Relaxed structures: Pm-3m LuMg(100) on R-3c Ga2O3(01-12)

2 cells of LuMg(100) on 1 of Ga2O3(01-12), with [01-1] along [2-1-10]; the film is strained by +1.4% and −5.0% in the plane and +2.5% along its normal. The learned potential PET-MAD placed the film on the substrate, for up to three pairs of terminations. DFT then relaxed up to 6 Å on each side of the interface, with the rest of the substrate held and the rest of the film rigid, and the same atoms of each slab alone.

The interface (20 Ga, 8 Lu, 8 Mg and 30 O atoms), relaxed in r2SCAN+rVV10:
66
Lattice="4.9855 0 0 0 5.3197 0 0 0 44.8" pbc="T T F"
O 1.763 0.865 6.73
O 0.734 3.525 6.73
Ga 2.32 2.64 7.155
Ga 0.178 5.299 7.155
O 4.029 1.434 7.719
O 3.454 4.095 7.719
Ga 2.539 0.275 8.531
Ga 4.943 2.933 8.53
O 1.713 2.186 8.962
O 0.785 4.846 8.961
O 3.261 0.429 10.316
O 4.22 3.087 10.315
Ga 2.491 2.326 10.687
Ga 0.003 4.985 10.685
O 0.98 1.133 11.444
O 1.513 3.793 11.444
Ga 0 2.605 12.208
Ga 2.493 5.265 12.208
O 3.249 1.842 12.546
O 4.229 4.502 12.546
O 1.736 0.101 13.973
O 0.756 2.76 13.973
Ga 2.493 1.997 14.31
Ga 0 4.657 14.31
O 4.005 0.809 15.075
O 3.473 3.469 15.075
Ga 0 2.281 15.839
Ga 2.493 4.941 15.839
O 1.736 1.518 16.177
O 0.756 4.178 16.177
O 4.229 2.437 17.604
O 3.249 5.097 17.604
Ga 2.493 1.674 17.942
Ga 0 4.333 17.942
O 0.97 0.487 18.698
O 1.522 3.146 18.698
Ga 4.958 1.943 19.451
Ga 2.519 4.603 19.451
O 3.233 1.186 19.809
O 4.244 3.846 19.809
O 0.681 2.119 21.213
O 1.811 4.778 21.213
Ga 2.347 1.305 21.517
Ga 0.144 3.965 21.517
O 3.324 2.627 22.428
O 4.154 5.287 22.43
Ga 2.705 4.361 23.349
Ga 4.771 1.701 23.35
O 1.581 0.692 23.516
O 0.91 3.351 23.516
Lu 2.388 2.088 24.889
Lu 0.103 4.748 24.888
Mg 4.919 2.004 26.885
Mg 2.557 4.664 26.886
Lu 2.468 1.976 28.712
Lu 0.023 4.636 28.712
Mg 4.985 1.99 30.607
Mg 2.492 4.65 30.607
Lu 2.492 1.99 32.508
Lu 4.985 4.65 32.508
Mg 0.001 1.99 34.368
Mg 2.493 4.65 34.368
Lu 2.494 1.99 36.264
Lu 0.001 4.65 36.264
Mg 0 1.988 38.219
Mg 2.492 4.648 38.219

The strained slab of Pm-3m LuMg(100) alone (8 Lu and 8 Mg atoms), relaxed in r2SCAN+rVV10:
16
Lattice="4.9855 0 0 0 5.3197 0 0 0 26.88" pbc="T T F"
Lu 2.492 1.966 6.79
Lu 4.984 4.626 6.79
Mg 4.984 1.966 8.642
Mg 2.492 4.625 8.642
Lu 2.491 1.965 10.509
Lu 4.984 4.625 10.509
Mg 4.983 1.965 12.441
Mg 2.491 4.625 12.441
Lu 2.491 1.965 14.343
Lu 4.983 4.625 14.343
Mg 4.985 1.966 16.203
Mg 2.492 4.625 16.203
Lu 2.492 1.965 18.099
Lu 0 4.625 18.099
Mg 4.984 1.963 20.055
Mg 2.491 4.623 20.055

The interface (20 Ga, 8 Lu, 8 Mg and 30 O atoms), relaxed in r2SCAN+rVV10:
66
Lattice="4.9855 0 0 0 5.3197 0 0 0 44.8" pbc="T T F"
O 1.763 0.865 6.676
O 0.734 3.525 6.677
Ga 2.32 2.64 7.102
Ga 0.178 5.299 7.101
O 4.029 1.434 7.666
O 3.454 4.095 7.665
Ga 2.539 0.275 8.477
Ga 4.943 2.933 8.477
O 1.713 2.186 8.909
O 0.785 4.846 8.908
O 3.261 0.429 10.262
O 4.22 3.087 10.262
Ga 2.491 2.326 10.634
Ga 0.003 4.985 10.632
O 0.98 1.133 11.391
O 1.513 3.793 11.391
Ga 0 2.605 12.155
Ga 2.493 5.265 12.155
O 3.249 1.842 12.492
O 4.229 4.502 12.492
O 1.736 0.101 13.92
O 0.756 2.76 13.92
Ga 2.493 1.997 14.257
Ga 0 4.657 14.257
O 4.005 0.809 15.021
O 3.473 3.469 15.021
Ga 0 2.281 15.786
Ga 2.493 4.941 15.786
O 1.736 1.518 16.123
O 0.756 4.178 16.123
O 4.229 2.437 17.551
O 3.249 5.097 17.551
Ga 2.493 1.674 17.888
Ga 0 4.333 17.888
O 0.991 0.484 18.637
O 1.53 3.148 18.635
Ga 4.971 1.928 19.377
Ga 2.493 4.615 19.436
O 4.245 3.889 19.726
O 3.253 1.169 19.805
O 0.702 2.111 21.106
O 1.755 4.765 21.198
Ga 2.371 1.502 21.488
Ga 0.052 3.827 21.465
O 3.411 2.895 22.139
Ga 2.752 4.399 22.998
O 4.69 4.766 23.116
O 2.168 0.841 23.279
Ga 0.326 0.93 24.324
O 2.256 3.686 24.665
Mg 0.208 3.682 24.841
Mg 2.789 1.766 24.911
Lu 2.584 4.316 26.691
Lu 0.108 1.378 27.018
Mg 2.604 1.581 28.809
Mg 0.109 4.061 28.77
Lu 0.111 1.487 30.677
Lu 2.604 4.147 30.677
Mg 2.604 1.487 32.578
Mg 0.111 4.147 32.578
Lu 0.109 1.489 34.447
Lu 2.602 4.149 34.447
Mg 2.606 1.492 36.316
Mg 0.114 4.151 36.316
Lu 0.115 1.49 38.195
Lu 2.608 4.15 38.195

The strained slab of Pm-3m LuMg(100) alone (8 Lu and 8 Mg atoms), relaxed in r2SCAN+rVV10:
16
Lattice="4.9855 0 0 0 5.3197 0 0 0 26.88" pbc="T T F"
Mg 2.603 1.51 6.688
Mg 0.11 4.17 6.688
Lu 0.11 1.51 8.714
Lu 2.602 4.17 8.714
Mg 2.602 1.51 10.641
Mg 0.109 4.17 10.641
Lu 0.109 1.51 12.538
Lu 2.602 4.17 12.538
Mg 2.602 1.51 14.439
Mg 0.109 4.17 14.439
Lu 0.107 1.512 16.308
Lu 2.6 4.172 16.308
Mg 2.604 1.515 18.177
Mg 0.111 4.175 18.177
Lu 0.113 1.514 20.056
Lu 2.606 4.173 20.056
